Relaxed surfaces of K2Si4O9 (P63/m)

Miller indices refer to the conventional cell with roughly a = 6.6 Å, c = 9.5 Å. A slab's termination, or an adsorbate's site, needn't be the most stable one. Unless it was free, the lattice is the bulk crystal's, which may come from another functional.

A (11-20) slab (16 K, 72 O and 32 Si atoms), relaxed in r2SCAN with the first 50 atoms held:
120
Lattice="9.5328 0 0 0 11.4581 0 0 0 29.822" pbc="T T F"
O 2.383 2.811 12.119
O 5.778 1.204 12.42
O 8.521 1.204 12.42
O 5.778 10.131 12.633
O 8.521 10.131 12.633
Si 7.15 9.366 12.914
O 2.383 5.309 12.953
Si 0 0 13.257
Si 4.766 0 13.257
K 5.309 3.819 13.257
K 8.99 3.819 13.257
K 0.543 7.639 13.257
K 4.224 7.639 13.257
Si 2.383 2.092 13.6
O 7.15 6.149 13.561
O 1.012 1.327 13.882
O 3.755 1.327 13.882
O 1.012 10.254 14.094
O 3.755 10.254 14.094
O 7.15 8.647 14.395
Si 2.383 4.98 14.582
O 5.778 0.123 14.719
O 8.521 0.123 14.719
O 2.383 3.338 14.699
Si 7.15 7.072 14.924
Si 2.383 10.115 14.898
O 7.15 2.391 15.123
O 1.012 5.606 15.103
O 3.755 5.606 15.103
Si 7.15 0.749 15.24
O 2.383 8.54 15.427
O 5.778 6.933 15.728
O 8.521 6.933 15.728
O 5.778 4.402 15.94
O 8.521 4.402 15.94
Si 7.15 3.637 16.222
O 2.383 11.038 16.261
K 0.543 1.91 16.565
K 4.224 1.91 16.565
Si 0 5.729 16.565
Si 4.766 5.729 16.565
K 5.309 9.548 16.565
K 8.99 9.548 16.565
O 7.15 0.42 16.869
Si 2.383 7.821 16.908
O 1.012 7.056 17.189
O 3.755 7.056 17.189
O 1.012 4.525 17.402
O 3.755 4.525 17.402
O 7.15 2.918 17.703
O 7.15 8.243 7.243
K 4.841 9.477 7.899
K 9.458 9.477 7.899
O 5.734 0.264 8.039
O 8.566 0.264 8.039
Si 7.15 7.235 8.399
Si 7.15 0.753 8.539
O 7.15 2.451 8.53
O 5.766 6.845 9.056
O 8.534 6.845 9.056
O 5.76 4.474 9.417
O 8.539 4.474 9.417
Si 7.15 3.638 9.591
O 2.383 9.532 9.821
K 0.347 1.607 9.879
K 4.419 1.607 9.879
Si 4.893 5.761 10.122
Si 9.406 5.761 10.122
O 7.15 0.511 10.23
O 1.067 7.056 10.198
O 3.7 7.056 10.198
Si 2.383 7.958 10.452
O 1.047 4.623 10.706
O 3.72 4.623 10.706
O 7.15 2.984 11.128
Si 2.383 10.302 11.418
O 5.748 5.951 11.524
O 8.551 5.951 11.524
Si 7.15 1.351 11.588
Si 2.383 4.391 11.573
O 1.075 11.18 11.738
O 3.691 11.18 11.738
O 7.15 8.14 11.808
Si 7.15 6.565 12.006
O 2.383 8.681 11.965
Si 2.383 10.622 17.816
O 7.15 8.506 17.857
O 2.383 9.047 18.014
O 5.841 6.007 18.084
O 8.458 6.007 18.084
Si 7.15 1.338 18.249
Si 2.383 4.378 18.234
O 0.982 11.237 18.298
O 3.785 11.237 18.298
Si 7.15 6.886 18.404
O 2.383 2.745 18.694
O 5.813 1.106 19.116
O 8.486 1.106 19.116
Si 7.15 9.229 19.37
O 2.383 5.218 19.592
O 5.833 10.131 19.624
O 8.466 10.131 19.624
Si 0.127 11.426 19.7
Si 4.64 11.426 19.7
K 5.113 4.122 19.943
K 9.186 4.122 19.943
O 7.15 7.655 20.001
Si 2.383 2.091 20.231
O 0.994 1.255 20.406
O 3.773 1.255 20.406
O 0.999 10.342 20.766
O 3.767 10.342 20.766
O 2.383 3.278 21.292
Si 2.383 4.976 21.283
Si 2.383 9.952 21.423
O 0.967 5.465 21.783
O 3.799 5.465 21.783
K 0.074 7.71 21.923
K 4.692 7.71 21.923
O 2.383 8.944 22.58
